Relaxed structures from a DFT study of MoCl4 adsorbed on Si-terminated Mo5Si3(110)

They can include metastable forms and reference structures, such as a clean host or a free molecule. Learned potentials proposed many of the starting structures, and made any amorphous part.

A slab (Cl4Mo31Si24, net moment 0.2 μB), relaxed in rev-vdW-DF2 with the first 21 atoms held:
59
Lattice="10.0396 0 0 -0.743 10.012 0 0 0 22.5" pbc="T T F"
Si 9.141 0.834 6
Si 7.344 2.503 6
Si 5.547 4.172 6
Si 3.75 5.84 6
Si 1.953 7.509 6
Si 0.156 9.178 6
Mo 6.842 0.161 7.01
Mo 1.4 1.508 7.01
Mo 3.248 3.498 7.01
Mo 7.846 4.845 7.01
Mo -0.346 6.835 7.01
Mo 4.251 8.183 7.01
Si 4.121 0.834 7.129
Si 0.527 4.172 7.129
Si 6.973 7.509 7.129
Mo 8.93 2.409 8.058
Mo 5.758 2.597 8.058
Mo 5.335 5.746 8.058
Mo 2.164 5.935 8.058
Mo 1.741 9.083 8.058
Mo 8.61 9.272 8.058
Mo 5.01 0.011 9.422
Si 0.775 0.818 9.383
Si 7.466 0.833 9.395
Mo 3.237 1.653 9.406
Mo 1.397 3.343 9.428
Si 3.87 4.187 9.391
Si 7.203 4.171 9.383
Mo -0.364 4.978 9.428
Mo 7.854 6.688 9.406
Si 0.295 7.507 9.39
Si 3.624 7.507 9.407
Mo 6.085 8.335 9.422
Mo 5.759 2.551 10.734
Mo 8.563 9.269 10.734
Mo 8.935 2.415 10.751
Mo 5.338 5.776 10.784
Mo 2.142 5.911 10.761
Mo 1.771 9.088 10.783
Mo 1.404 1.513 11.729
Mo 3.219 3.427 11.722
Mo 7.85 4.849 11.729
Mo -0.414 6.801 11.722
Mo 6.818 0.135 11.841
Si 4.066 0.86 11.771
Si 7.003 7.456 11.771
Si 0.523 4.168 11.853
Mo 4.282 8.215 11.885
Si 5.514 4.123 12.744
Si 0.11 9.142 12.744
Si 9.159 0.839 12.789
Si 7.348 2.522 12.789
Si 3.679 5.754 12.782
Si 1.872 7.432 12.782
Cl 5.228 9.232 14.059
Mo 3.534 7.411 14.6
Cl 5.453 6.138 15.133
Cl 2.124 9.233 15.131
Cl 2.206 5.985 15.837

A slab (Cl4Mo31Si24), relaxed in rev-vdW-DF2 with the first 21 atoms held:
59
Lattice="10.0396 0 0 -0.743 10.012 0 0 0 22.5" pbc="T T F"
Si 9.141 0.834 6
Si 7.344 2.503 6
Si 5.547 4.172 6
Si 3.75 5.84 6
Si 1.953 7.509 6
Si 0.156 9.178 6
Mo 6.842 0.161 7.01
Mo 1.4 1.508 7.01
Mo 3.248 3.498 7.01
Mo 7.846 4.845 7.01
Mo -0.346 6.835 7.01
Mo 4.251 8.183 7.01
Si 4.121 0.834 7.129
Si 0.527 4.172 7.129
Si 6.973 7.509 7.129
Mo 8.93 2.409 8.058
Mo 5.758 2.597 8.058
Mo 5.335 5.746 8.058
Mo 2.164 5.935 8.058
Mo 1.741 9.083 8.058
Mo 8.61 9.272 8.058
Mo 5.022 0.015 9.436
Si 0.776 0.826 9.374
Si 7.48 0.834 9.38
Mo 3.238 1.652 9.409
Mo 1.412 3.352 9.399
Si 3.865 4.169 9.364
Si 7.219 4.185 9.409
Mo -0.357 5.003 9.434
Mo 7.879 6.689 9.429
Si 0.296 7.508 9.385
Si 3.628 7.512 9.391
Mo 6.09 8.341 9.441
Mo 8.929 2.441 10.719
Mo 5.296 5.738 10.698
Mo 1.788 9.073 10.738
Mo 5.776 2.56 10.759
Mo 2.142 5.963 10.775
Mo 8.619 9.261 10.763
Mo 1.403 1.514 11.709
Mo 3.229 3.505 11.707
Si 7.016 7.467 11.744
Mo 6.847 0.163 11.809
Si 4.07 0.896 11.786
Si 0.593 4.121 11.766
Mo -0.32 6.833 11.827
Mo 4.256 8.216 11.845
Mo 7.889 4.89 11.907
Si 9.177 0.852 12.766
Si 7.424 2.512 12.765
Si 5.472 4.12 12.753
Si 1.955 7.548 12.832
Si 0.194 9.219 12.782
Si 3.699 5.789 12.881
Mo 5.9 6.476 13.771
Cl 5.33 8.987 13.886
Cl 8.85 5.87 13.971
Cl 5.718 4.15 14.939
Cl 6.026 6.995 16.055

A slab (Cl4Mo31Si24), relaxed in rev-vdW-DF2 with the first 21 atoms held:
59
Lattice="10.0396 0 0 -0.743 10.012 0 0 0 22.5" pbc="T T F"
Si 9.141 0.834 6
Si 7.344 2.503 6
Si 5.547 4.172 6
Si 3.75 5.84 6
Si 1.953 7.509 6
Si 0.156 9.178 6
Mo 6.842 0.161 7.01
Mo 1.4 1.508 7.01
Mo 3.248 3.498 7.01
Mo 7.846 4.845 7.01
Mo -0.346 6.835 7.01
Mo 4.251 8.183 7.01
Si 4.121 0.834 7.129
Si 0.527 4.172 7.129
Si 6.973 7.509 7.129
Mo 8.93 2.409 8.058
Mo 5.758 2.597 8.058
Mo 5.335 5.746 8.058
Mo 2.164 5.935 8.058
Mo 1.741 9.083 8.058
Mo 8.61 9.272 8.058
Si 0.756 0.835 9.387
Si 7.452 0.84 9.435
Mo 3.216 1.663 9.415
Mo 1.404 3.334 9.444
Si 3.871 4.161 9.409
Si 7.233 4.166 9.368
Mo -0.353 4.994 9.404
Mo 7.85 6.677 9.408
Si 0.275 7.501 9.367
Si 3.617 7.502 9.388
Mo 6.078 8.327 9.443
Mo 4.27 10.009 9.424
Mo 5.761 2.639 10.701
Mo 2.176 5.885 10.737
Mo 1.717 9.057 10.746
Mo 8.582 9.256 10.71
Mo 8.941 2.405 10.81
Mo 5.31 5.78 10.768
Si 4.073 0.792 11.66
Mo 7.849 4.869 11.703
Mo -0.349 6.837 11.712
Mo 1.382 1.494 11.832
Si 0.462 4.226 11.781
Si 7.022 7.466 11.78
Mo 4.255 8.16 11.831
Mo 3.231 3.433 11.89
Mo 6.756 0.25 11.976
Si 9.128 0.74 12.761
Si 5.641 4.226 12.834
Si 3.722 5.816 12.821
Si 1.925 7.461 12.776
Si 0.131 9.135 12.782
Si 7.504 2.652 13.042
Mo 5.172 1.934 13.52
Cl 2.386 2.378 13.954
Cl 5.046 9.18 13.979
Cl 8.615 3 14.848
Cl 5.284 2.086 15.821

A slab (Cl4Mo31Si24), relaxed in rev-vdW-DF2 with the first 21 atoms held:
59
Lattice="10.0396 0 0 -0.743 10.012 0 0 0 22.5" pbc="T T F"
Si 9.141 0.834 6
Si 7.344 2.503 6
Si 5.547 4.172 6
Si 3.75 5.84 6
Si 1.953 7.509 6
Si 0.156 9.178 6
Mo 6.842 0.161 7.01
Mo 1.4 1.508 7.01
Mo 3.248 3.498 7.01
Mo 7.846 4.845 7.01
Mo -0.346 6.835 7.01
Mo 4.251 8.183 7.01
Si 4.121 0.834 7.129
Si 0.527 4.172 7.129
Si 6.973 7.509 7.129
Mo 8.93 2.409 8.058
Mo 5.758 2.597 8.058
Mo 5.335 5.746 8.058
Mo 2.164 5.935 8.058
Mo 1.741 9.083 8.058
Mo 8.61 9.272 8.058
Mo 5.007 0.017 9.404
Si 0.777 0.816 9.387
Si 7.46 0.829 9.368
Mo 3.221 1.647 9.444
Mo 1.42 3.33 9.415
Si 3.863 4.168 9.409
Si 7.213 4.164 9.388
Mo 9.665 4.999 9.424
Mo 7.855 6.678 9.443
Si 0.286 7.494 9.434
Si 3.618 7.521 9.369
Mo 6.078 8.323 9.408
Mo 8.905 2.383 10.745
Mo 5.709 2.605 10.737
Mo 2.203 5.939 10.701
Mo 8.595 9.245 10.711
Mo 5.37 5.723 10.767
Mo 1.736 9.094 10.811
Mo 6.843 0.158 11.713
Si 0.487 4.121 11.661
Mo 4.275 8.188 11.704
Si 4.18 0.775 11.781
Mo 1.387 1.49 11.832
Mo 7.823 4.848 11.832
Si 6.926 7.555 11.779
Mo 3.185 3.476 11.892
Mo -0.254 6.757 11.976
Si 9.1 0.807 12.782
Si 7.298 2.472 12.776
Si 5.525 4.143 12.82
Si 3.798 5.939 12.834
Si 0.062 9.159 12.761
Si 2.087 7.678 13.043
Mo 1.549 5.299 13.521
Cl 2.195 2.553 13.955
Cl 8.782 5.714 13.98
Cl 2.354 8.813 14.848
Cl 1.693 5.423 15.821

A slab (Cl4Mo31Si24), relaxed in rev-vdW-DF2 with the first 21 atoms held:
59
Lattice="10.0396 0 0 -0.743 10.012 0 0 0 22.5" pbc="T T F"
Si 9.141 0.834 6
Si 7.344 2.503 6
Si 5.547 4.172 6
Si 3.75 5.84 6
Si 1.953 7.509 6
Si 0.156 9.178 6
Mo 6.842 0.161 7.01
Mo 1.4 1.508 7.01
Mo 3.248 3.498 7.01
Mo 7.846 4.845 7.01
Mo -0.346 6.835 7.01
Mo 4.251 8.183 7.01
Si 4.121 0.834 7.129
Si 0.527 4.172 7.129
Si 6.973 7.509 7.129
Mo 8.93 2.409 8.058
Mo 5.758 2.597 8.058
Mo 5.335 5.746 8.058
Mo 2.164 5.935 8.058
Mo 1.741 9.083 8.058
Mo 8.61 9.272 8.058
Mo 5.011 0.011 9.422
Si 0.775 0.818 9.383
Si 7.466 0.833 9.395
Mo 3.237 1.653 9.406
Mo 1.397 3.343 9.428
Si 3.87 4.187 9.39
Si 7.204 4.171 9.383
Mo -0.364 4.978 9.428
Mo 7.854 6.688 9.406
Si 0.295 7.507 9.39
Si 3.624 7.507 9.407
Mo 6.085 8.335 9.422
Mo 8.936 2.415 10.75
Mo 5.759 2.551 10.734
Mo 8.563 9.269 10.735
Mo 5.337 5.776 10.783
Mo 2.142 5.911 10.761
Mo 1.771 9.087 10.784
Mo 1.404 1.513 11.729
Mo 3.22 3.427 11.722
Mo 7.85 4.849 11.729
Mo -0.414 6.802 11.722
Mo 6.817 0.134 11.84
Si 4.067 0.86 11.771
Si 7.002 7.456 11.771
Si 0.523 4.168 11.853
Mo 4.281 8.215 11.887
Si 5.514 4.123 12.745
Si 0.109 9.142 12.745
Si 9.159 0.841 12.789
Si 7.349 2.522 12.789
Si 3.678 5.753 12.781
Si 1.872 7.431 12.782
Cl 5.231 9.236 14.06
Mo 3.539 7.412 14.596
Cl 5.456 6.136 15.127
Cl 2.123 9.229 15.131
Cl 2.216 5.983 15.836
